Relaxed point defects in LaAlO3 (Pm-3m)

Each is one defect in a periodic cell, named by the atoms that it adds and removes. Nearby atoms may have rearranged, and its site needn't be the most stable one. Unless it was free, the lattice is the bulk crystal's, which may come from another functional.

N in place of one O atom (Al16La16NO47, charge +3, atomic moments summing to 1.6 μB), relaxed in r2SCAN:
80
Lattice="7.5744 7.5744 0 7.5744 0 -7.5744 0 7.5744 -7.5744" pbc="T T T"
O 8.511 8.227 -13.286
N 7.693 9.27 -13.29
O 13.089 11.347 -13.283
Al 13.269 13.242 -13.254
O 5.797 7.569 -13.218
Al 9.741 9.682 -13.247
O 9.644 11.423 -13.205
O 9.458 5.849 -11.432
O 5.76 9.5 -11.395
O 9.506 9.501 -11.392
O 13.289 9.505 -11.355
La 7.599 11.426 -11.298
La 11.422 11.413 -11.293
O 13.25 13.214 -11.338
O 9.524 13.303 -11.345
La 7.477 7.481 -11.166
O 9.366 3.809 -9.579
Al 9.483 5.692 -9.487
O 5.571 7.565 -9.492
O 9.588 7.578 -9.453
O 13.157 7.559 -9.51
O 7.589 9.356 -9.461
Al 5.697 9.472 -9.47
Al 9.485 9.473 -9.471
Al 13.269 9.472 -9.466
O 11.384 9.587 -9.457
O 5.801 11.352 -9.451
Al 9.485 13.267 -9.451
O 5.798 3.781 -9.418
Al 5.675 5.657 -9.436
O 7.578 5.761 -9.434
O 2.013 7.581 -9.404
O 9.365 11.383 -9.437
O 11.368 13.133 -9.409
La 7.599 3.86 -7.642
O 9.486 5.644 -7.588
O 5.698 5.702 -7.559
La 3.863 7.559 -7.64
La 11.32 7.561 -7.581
O 5.673 9.439 -7.581
O 9.492 9.484 -7.574
La 7.565 11.312 -7.579
La 11.377 11.327 -7.592
O 9.562 2.02 -7.542
O 1.842 5.768 -7.511
La 7.598 7.587 -7.541
O 13.266 9.415 -7.549
Al 5.548 1.844 -5.682
O 5.596 3.736 -5.727
Al 1.887 5.503 -5.677
O 7.597 5.506 -5.657
Al 5.699 5.673 -5.682
Al 9.483 5.701 -5.68
O 11.382 5.842 -5.699
O 3.726 5.914 -5.708
O 9.317 7.566 -5.722
O 3.834 9.18 -5.66
O 11.331 9.301 -5.65
Al 5.703 9.45 -5.681
Al 9.464 9.446 -5.68
O 7.581 9.612 -5.704
O 7.592 13.118 -5.664
O 2.068 3.736 -5.638
O 5.886 7.556 -5.647
La 3.81 3.752 -3.771
O 5.646 5.619 -3.808
La 7.604 7.587 -3.827
La 11.319 7.556 -3.78
O 9.435 9.401 -3.786
La 7.56 11.309 -3.786
La 3.857 7.552 -3.726
O 3.809 2.01 -1.957
O 7.574 5.759 -1.97
Al 1.907 1.9 -1.89
O 3.79 5.561 -1.919
Al 5.669 5.65 -1.932
O 7.587 9.365 -1.85
La 7.456 7.461 -0.216
La 3.847 3.839 -0.06
O 5.7 5.693 -0.025

N in place of one O atom (Al16La16NO47, charge +2, atomic moments summing to 0.8 μB), loosely relaxed in r2SCAN:
80
Lattice="7.5744 7.5744 0 7.5744 0 -7.5744 0 7.5744 -7.5744" pbc="T T T"
O 8.468 8.245 -13.295
N 7.685 9.433 -13.296
O 13.058 11.343 -13.292
Al 13.259 13.246 -13.252
O 5.82 7.535 -13.202
Al 9.647 9.675 -13.246
O 9.738 11.434 -13.196
O 9.461 5.876 -11.444
O 5.764 9.503 -11.378
O 9.492 9.514 -11.36
O 13.281 9.513 -11.36
La 7.611 11.41 -11.303
La 11.404 11.399 -11.305
O 13.24 13.193 -11.336
O 9.526 13.309 -11.339
La 7.482 7.503 -11.214
Al 9.483 5.693 -9.497
O 7.58 5.777 -9.454
O 5.558 7.564 -9.502
O 13.144 7.557 -9.524
Al 5.696 9.469 -9.468
Al 9.483 9.472 -9.464
Al 13.263 9.467 -9.468
O 11.379 9.6 -9.471
O 5.812 3.778 -9.402
Al 5.677 5.658 -9.438
O 2.026 7.583 -9.398
O 9.601 7.576 -9.436
O 7.587 9.338 -9.429
O 5.819 11.35 -9.442
O 9.348 11.388 -9.422
O 11.367 13.12 -9.394
Al 9.483 13.271 -9.44
O 9.562 2.051 -7.575
La 7.608 3.848 -7.638
O 9.474 5.625 -7.595
O 5.713 5.717 -7.559
La 3.844 7.561 -7.633
La 11.337 7.563 -7.569
O 5.653 9.425 -7.576
O 13.232 9.389 -7.571
O 9.51 9.485 -7.566
La 7.562 11.318 -7.578
La 11.394 11.312 -7.582
O 1.832 5.778 -7.498
La 7.595 7.579 -7.549
Al 5.638 1.82 -5.688
O 5.594 3.742 -5.744
Al 1.891 5.495 -5.676
O 7.61 5.489 -5.651
Al 5.705 5.67 -5.683
Al 9.501 5.693 -5.679
O 3.734 5.911 -5.712
O 11.378 5.877 -5.708
O 9.309 7.563 -5.731
O 3.788 9.165 -5.657
Al 5.683 9.447 -5.681
Al 9.475 9.44 -5.679
O 7.576 9.625 -5.712
O 7.59 13.054 -5.656
O 2.092 3.728 -5.627
O 5.886 7.557 -5.635
O 11.365 9.286 -5.64
La 3.833 3.737 -3.782
O 5.65 5.607 -3.81
La 7.603 7.58 -3.815
La 11.339 7.557 -3.794
O 9.434 9.383 -3.792
La 7.555 11.309 -3.788
La 3.841 7.558 -3.731
O 3.809 2.021 -1.963
O 1.779 3.812 -2.036
O 7.576 5.777 -1.963
Al 1.907 1.9 -1.898
O 3.791 5.547 -1.923
Al 5.672 5.651 -1.931
O 7.582 9.352 -1.862
La 7.453 7.482 -0.172
La 3.831 3.83 -0.045
O 5.704 5.694 -0.025

One interstitial H atom (Al16HLa16O48, charge +1), loosely relaxed in r2SCAN:
81
Lattice="7.5744 7.5744 0 7.5744 0 -7.5744 0 7.5744 -7.5744" pbc="T T T"
O 9.163 7.657 -13.302
H 7.832 8.725 -13.295
O 13.089 11.372 -13.265
Al 13.275 13.277 -13.252
O 5.909 7.6 -13.243
Al 9.623 9.526 -13.248
O 9.679 11.372 -13.206
O 5.792 9.492 -11.367
O 9.359 9.452 -11.379
O 9.579 13.304 -11.358
La 3.779 7.572 -11.344
La 11.381 7.567 -11.331
La 7.581 11.377 -11.322
La 11.399 11.395 -11.344
O 13.181 13.26 -11.349
La 7.558 7.52 -11.245
O 11.365 9.608 -9.585
O 9.334 3.799 -9.523
Al 5.673 5.681 -9.451
Al 9.484 5.685 -9.463
O 7.577 5.802 -9.516
O 5.55 7.577 -9.479
O 13.13 7.575 -9.489
Al 5.684 9.478 -9.47
Al 9.475 9.478 -9.476
Al 13.258 9.477 -9.464
O 9.333 11.371 -9.494
Al 9.483 13.255 -9.472
O 5.824 3.794 -9.448
O 2.031 7.581 -9.42
O 9.606 7.579 -9.432
O 7.581 9.33 -9.362
O 5.828 11.365 -9.448
O 11.366 13.125 -9.371
La 7.593 3.838 -7.637
O 9.396 5.642 -7.571
O 5.769 5.7 -7.565
La 3.804 7.593 -7.593
La 7.58 7.583 -7.556
La 11.359 7.59 -7.574
O 2.027 9.549 -7.557
O 5.587 9.457 -7.573
O 9.581 9.509 -7.575
O 13.133 9.458 -7.571
La 7.584 11.358 -7.573
La 11.348 11.368 -7.573
O 9.363 13.234 -7.576
O 5.779 13.271 -7.585
O 7.552 2.097 -5.786
O 3.76 5.905 -5.771
O 11.383 5.883 -5.769
O 7.582 9.639 -5.786
Al 5.605 1.898 -5.679
O 5.506 3.788 -5.701
Al 1.868 5.706 -5.681
Al 5.683 5.685 -5.678
Al 9.486 5.684 -5.677
O 5.88 7.575 -5.664
O 9.297 7.578 -5.721
Al 5.698 9.474 -5.678
Al 9.47 9.475 -5.68
O 2.073 3.799 -5.637
O 7.588 5.5 -5.589
O 3.835 9.27 -5.563
O 11.346 9.293 -5.566
O 7.576 13.065 -5.588
La 3.785 3.801 -3.781
O 5.581 5.665 -3.793
O 1.972 5.754 -3.787
La 7.589 7.587 -3.814
O 9.36 9.435 -3.784
O 5.811 9.491 -3.783
La 7.578 11.346 -3.803
O 3.792 2.036 -2.003
O 7.577 5.814 -2.006
Al 1.903 1.905 -1.885
Al 5.675 5.672 -1.91
O 0.008 1.768 -1.773
O 3.793 5.553 -1.816
La 7.547 7.483 -0.135
La 3.819 3.814 -0.007

One interstitial H atom (Al16HLa16O48, charge -1), relaxed in r2SCAN:
81
Lattice="7.5744 7.5744 0 7.5744 0 -7.5744 0 7.5744 -7.5744" pbc="T T T"
Al 9.451 9.475 -13.271
Al 13.25 13.27 -13.276
O 5.773 7.585 -13.123
O 9.565 11.361 -13.123
O 9.447 5.831 -11.375
La 7.557 7.58 -11.365
O 9.235 9.306 -11.374
H 11.282 9.5 -11.402
O 13.399 9.631 -11.375
La 11.387 11.433 -11.353
O 13.265 13.139 -11.371
O 5.559 7.587 -9.625
O 9.343 11.368 -9.619
Al 5.679 5.697 -9.469
Al 9.456 5.691 -9.475
O 7.566 5.8 -9.471
Al 5.676 9.48 -9.474
Al 9.449 9.476 -9.479
Al 13.245 9.481 -9.479
O 11.355 13.164 -9.453
Al 9.453 13.265 -9.478
O 7.554 9.374 -9.433
O 5.777 3.802 -9.336
O 1.994 7.582 -9.341
O 9.55 7.581 -9.317
O 11.348 9.581 -9.313
O 5.767 11.375 -9.342
O 9.431 2.06 -7.601
La 7.565 3.792 -7.583
La 11.345 3.777 -7.576
O 9.455 5.532 -7.582
O 5.692 5.838 -7.582
O 13.254 5.841 -7.59
La 3.784 7.588 -7.585
La 7.567 7.599 -7.584
La 11.358 7.601 -7.597
La 15.136 7.596 -7.594
O 5.699 9.338 -7.595
O 13.262 9.333 -7.58
O 9.439 9.628 -7.575
La 7.562 11.362 -7.591
La 11.341 11.366 -7.589
O 9.442 13.112 -7.589
O 3.776 9.353 -5.892
O 5.548 3.802 -5.831
O 1.764 7.584 -5.849
O 9.354 7.58 -5.833
O 5.573 11.376 -5.845
Al 5.674 1.906 -5.698
O 7.55 2.027 -5.739
O 7.568 5.569 -5.676
Al 1.879 5.692 -5.699
Al 5.673 5.692 -5.693
Al 9.458 5.685 -5.692
O 3.773 5.804 -5.716
O 11.354 5.802 -5.701
O 11.352 9.363 -5.685
Al 5.671 9.479 -5.698
Al 9.454 9.478 -5.696
O 7.572 9.593 -5.718
O 7.565 13.152 -5.698
O 5.799 7.584 -5.561
O 2.001 3.797 -5.539
O 5.683 2.048 -3.799
La 3.786 3.813 -3.792
La 7.576 3.775 -3.806
O 5.661 5.545 -3.801
O 9.47 5.84 -3.797
La 3.759 7.57 -3.809
La 7.554 7.598 -3.792
La 11.348 7.582 -3.804
O 9.452 9.328 -3.8
La 7.563 11.37 -3.807
O 1.785 3.799 -2.064
O 5.58 7.588 -2.037
Al 1.878 1.905 -1.903
O 3.776 2.013 -1.911
O 3.775 5.585 -1.893
Al 5.67 5.693 -1.907
O 7.563 5.8 -1.921
O 7.57 9.37 -1.883

One interstitial H atom (Al16HLa16O48, atomic moments summing to 0.7 μB), loosely relaxed in r2SCAN:
81
Lattice="7.5744 7.5744 0 7.5744 0 -7.5744 0 7.5744 -7.5744" pbc="T T T"
Al 9.443 9.479 -13.346
Al 13.264 13.275 -13.279
O 5.789 7.587 -13.14
O 9.586 11.354 -13.114
O 9.479 5.845 -11.375
La 7.556 7.555 -11.371
O 9.324 9.314 -11.374
H 10.509 9.513 -11.386
O 13.244 9.614 -11.374
La 11.436 11.463 -11.363
O 13.274 13.156 -11.373
O 5.572 7.589 -9.615
O 9.363 11.359 -9.624
Al 5.689 5.702 -9.468
Al 9.471 5.698 -9.478
O 7.577 5.797 -9.475
Al 5.686 9.479 -9.475
Al 13.242 9.48 -9.483
O 11.368 13.169 -9.462
Al 9.467 13.259 -9.479
O 5.778 3.804 -9.357
O 7.571 9.369 -9.442
Al 9.445 9.477 -9.404
O 11.342 9.573 -9.407
O 1.993 7.584 -9.342
O 9.566 7.59 -9.315
O 5.783 11.371 -9.34
O 9.447 2.064 -7.62
La 7.564 3.806 -7.597
O 9.464 5.532 -7.582
O 5.7 5.829 -7.584
O 13.269 5.829 -7.589
La 3.79 7.588 -7.589
La 7.568 7.585 -7.579
La 11.368 7.592 -7.586
O 5.688 9.342 -7.583
O 13.261 9.342 -7.591
O 9.446 9.632 -7.555
La 7.564 11.375 -7.575
La 11.355 11.368 -7.59
O 9.455 13.111 -7.589
O 1.765 7.593 -5.861
O 5.561 3.8 -5.832
O 9.358 7.581 -5.831
O 3.769 9.345 -5.768
O 5.572 11.378 -5.825
Al 5.686 1.907 -5.7
O 7.568 2.03 -5.735
O 7.579 5.567 -5.679
Al 1.892 5.699 -5.696
Al 5.687 5.684 -5.698
Al 9.471 5.68 -5.691
O 3.787 5.809 -5.71
O 11.368 5.803 -5.697
O 11.363 9.364 -5.683
Al 5.668 9.477 -5.692
Al 9.465 9.48 -5.684
O 7.567 9.594 -5.678
O 7.577 13.151 -5.691
O 5.802 7.578 -5.555
O 2.009 3.8 -5.534
La 3.786 0.021 -3.804
O 5.696 2.042 -3.801
La 3.795 3.797 -3.795
La 7.58 3.793 -3.804
O 5.665 5.551 -3.801
O 9.491 5.839 -3.798
La 3.851 7.529 -3.807
La 7.587 7.585 -3.798
O 9.468 9.329 -3.8
La 7.582 11.367 -3.805
O 1.794 3.804 -2.069
O 5.591 7.581 -2.037
Al 1.889 1.908 -1.915
O 3.787 2.012 -1.919
O 3.791 5.589 -1.896
Al 5.687 5.683 -1.902
O 7.576 5.792 -1.922
O 7.568 9.38 -1.921
La 3.785 3.789 -0.009
La 7.562 7.586 -0.031
